Relaxed surfaces of RbLiO (Cmce)

Miller indices refer to the conventional cell with roughly a = 9.4 Å, b = 6.5 Å, c = 6.5 Å. A slab's termination, or an adsorbate's site, needn't be the most stable one. Unless it was free, the lattice is the bulk crystal's, which may come from another functional.

A (100) slab (12 Li, 12 O and 12 Rb atoms), relaxed in r2SCAN:
36
Lattice="6.4525 0 0 0 6.4734 0 0 0 28.7313" pbc="T T F"
Rb 0 0 8.12
Rb 3.226 3.237 8.12
Li 2.442 0.79 9.66
O 4.333 1.101 9.713
O 1.107 2.136 9.713
Li 5.669 2.446 9.66
Li 0.784 4.027 9.66
O 5.346 4.337 9.713
O 2.119 5.373 9.713
Li 4.01 5.683 9.66
Rb 0 0 11.37
Rb 3.226 3.237 11.37
Rb 3.226 0 12.72
Rb 0 3.237 12.72
Li 5.652 0.808 14.366
O 1.094 1.084 14.366
O 4.32 2.153 14.366
Li 2.426 2.429 14.366
Li 4.026 4.044 14.366
O 2.133 4.32 14.366
O 5.359 5.39 14.366
Li 0.8 5.666 14.366
Rb 3.226 0 16.011
Rb 0 3.237 16.011
Rb 0 0 17.362
Rb 3.226 3.237 17.362
O 4.333 1.101 19.018
O 1.107 2.136 19.018
O 5.346 4.337 19.018
O 2.119 5.373 19.018
Li 2.442 0.79 19.072
Li 5.669 2.446 19.072
Li 0.784 4.027 19.072
Li 4.01 5.683 19.072
Rb 0 0 20.611
Rb 3.226 3.237 20.611

A (001) slab (8 Li, 8 O and 8 Rb atoms), relaxed in r2SCAN:
24
Lattice="5.7691 0 0 -2.1606 5.3492 0 0 0 28.8468" pbc="T T F"
Rb 4.884 1.129 7.935
Li 2.004 3.497 9.115
O 1.16 1.968 9.204
O 2.731 4.773 10.115
Li 0.517 0.672 10.416
Rb 3.201 1.689 11.081
Rb 0.359 3.617 11.394
Li 3.189 4.677 11.993
O 0.847 0.724 12.306
O 2.532 3.506 13.334
Li 1.467 1.942 13.627
Rb 4.436 0.942 14.295
Rb -0.827 4.408 14.552
Li 2.142 3.407 15.22
O 1.077 1.843 15.513
O 2.762 4.626 16.541
Li 0.42 0.672 16.854
Rb 3.249 1.732 17.453
Rb 0.408 3.66 17.766
Li 3.092 4.677 18.431
O 0.877 0.576 18.732
O 2.448 3.382 19.643
Li 1.604 1.852 19.732
Rb -1.276 4.22 20.912

A (100) slab (20 Li, 20 O and 20 Rb atoms), relaxed in r2SCAN with the first 16 atoms held:
60
Lattice="6.4525 0 0 0 6.4734 0 0 0 38.2965" pbc="T T F"
Rb 3.226 0 15.999
Rb 0 3.237 15.999
Rb 0 0 17.515
Rb 3.226 3.237 17.515
Li 2.432 0.801 19.148
O 4.322 1.088 19.148
O 1.096 2.149 19.148
Li 5.658 2.435 19.148
Li 0.794 4.038 19.148
O 5.357 4.324 19.148
O 2.13 5.386 19.148
Li 4.021 5.672 19.148
Rb 0 0 20.781
Rb 3.226 3.237 20.781
Rb 3.226 0 22.298
Rb 0 3.237 22.298
Rb 0 0 8.158
Rb 3.226 3.237 8.158
Li 2.443 0.79 9.695
Li 5.669 2.447 9.695
Li 0.784 4.027 9.695
Li 4.01 5.683 9.695
O 4.333 1.1 9.751
O 1.107 2.136 9.751
O 5.346 4.337 9.751
O 2.12 5.373 9.751
Rb 0 0 11.404
Rb 3.226 3.237 11.404
Rb 3.226 0 12.728
Rb 0 3.237 12.728
Li 5.656 0.804 14.395
O 1.096 1.086 14.382
O 4.322 2.15 14.382
Li 2.43 2.433 14.395
Li 4.023 4.041 14.395
O 2.131 4.323 14.382
O 5.357 5.387 14.382
Li 0.797 5.669 14.395
Li 5.656 0.804 23.902
O 1.096 1.086 23.915
O 4.322 2.15 23.915
Li 2.43 2.433 23.902
Li 4.023 4.041 23.902
O 2.131 4.323 23.915
O 5.357 5.387 23.915
Li 0.797 5.669 23.902
Rb 3.226 0 25.568
Rb 0 3.237 25.568
Rb 0 0 26.893
Rb 3.226 3.237 26.893
O 4.333 1.1 28.545
O 1.107 2.136 28.545
O 5.346 4.337 28.545
O 2.12 5.373 28.545
Li 2.443 0.79 28.602
Li 5.669 2.447 28.602
Li 0.784 4.027 28.602
Li 4.01 5.683 28.602
Rb 0 0 30.139
Rb 3.226 3.237 30.139
